Relaxed structures: Pa-3 PdSb2(100) on Fm-3m Al(100)

1 cell of PdSb2(100) on 5 of Al(100), with [001] along [01-3]; the film is strained by −3.2% and −3.2% in the plane and +3.0% along its normal. The learned potential PET-MAD placed the film on the substrate, for up to three pairs of terminations. DFT then relaxed up to 6 Å on each side of the interface, with the rest of the substrate held and the rest of the film rigid, and the same atoms of each slab alone.

The interface (30 Al, 8 Pd and 16 Sb atoms), relaxed in r2SCAN+rVV10:
54
Lattice="2.8127 5.6254 0 -5.6254 2.8127 0 0 0 38.4" pbc="T T F"
Al -1.409 1.403 7.276
Al -4.221 4.216 7.276
Al -1.409 4.216 7.276
Al 1.404 4.216 7.276
Al -1.409 7.028 7.276
Al -2.815 2.811 9.306
Al -0.002 2.811 9.306
Al -2.815 5.624 9.306
Al -0.003 5.624 9.306
Al 2.81 5.624 9.306
Al -1.407 1.406 11.319
Al -4.219 4.219 11.319
Al -1.407 4.219 11.319
Al 1.406 4.219 11.319
Al -1.407 7.031 11.319
Al -5.61 2.81 13.311
Al -2.819 2.83 13.294
Al 0.007 2.827 13.301
Al -2.807 5.626 13.318
Al -0.006 5.621 13.293
Al -1.408 1.421 15.192
Al -1.417 4.204 15.32
Al 1.407 4.236 15.282
Al -4.189 4.283 15.331
Al -1.369 7.025 15.285
Al -5.609 2.83 17.099
Al -2.775 2.757 17.294
Al -0.012 2.866 17.282
Al -0.007 5.65 17.265
Al -2.738 5.618 17.446
Pd -1.286 1.328 18.877
Sb -4.324 3.513 19.495
Sb 1.31 4.297 19.466
Pd -2.507 5.294 20.095
Sb -0.999 3.284 20.921
Sb -0.584 6.86 21.059
Sb -3.773 4.651 22.591
Sb 1.779 5.258 22.578
Pd -4.137 2.188 23.484
Pd 0.032 3.536 23.481
Sb -1.665 1.735 24.364
Sb -1.704 5.347 24.36
Sb -4.494 3.22 25.909
Sb 1.098 3.941 25.905
Pd -1.339 0.771 26.801
Pd -2.754 4.994 26.803
Sb -0.984 3.226 27.675
Sb -1.003 6.752 27.681
Sb -3.653 4.792 29.367
Sb 1.852 5.561 29.368
Pd -4.067 2.283 29.988
Pd 0.095 3.723 29.981
Sb -1.676 2.099 31.11
Sb -1.496 5.511 31.112

The strained slab of Pa-3 PdSb2(100) alone (8 Pd and 16 Sb atoms), relaxed in r2SCAN+rVV10:
24
Lattice="2.8127 5.6254 0 -5.6254 2.8127 0 0 0 25.6" pbc="T T F"
Sb -4.425 3.596 6.876
Sb 1.377 4.211 6.875
Pd -1.194 0.962 8.008
Pd -2.668 5.216 8.009
Sb -0.777 3.48 8.593
Sb -0.905 7.06 8.594
Sb -3.78 4.594 10.285
Sb 1.79 5.325 10.284
Pd -4.148 2.159 11.145
Pd 0.062 3.57 11.143
Sb -1.675 1.795 12.032
Sb -1.713 5.33 12.034
Sb -4.479 3.223 13.578
Sb 1.113 3.944 13.574
Pd -1.325 0.774 14.47
Pd -2.739 4.997 14.472
Sb -0.969 3.229 15.345
Sb -0.989 6.754 15.35
Sb -3.638 4.795 17.036
Sb 1.866 5.564 17.037
Pd 0.109 3.726 17.65
Pd -4.052 2.285 17.657
Sb -1.662 2.102 18.779
Sb -1.481 5.514 18.781
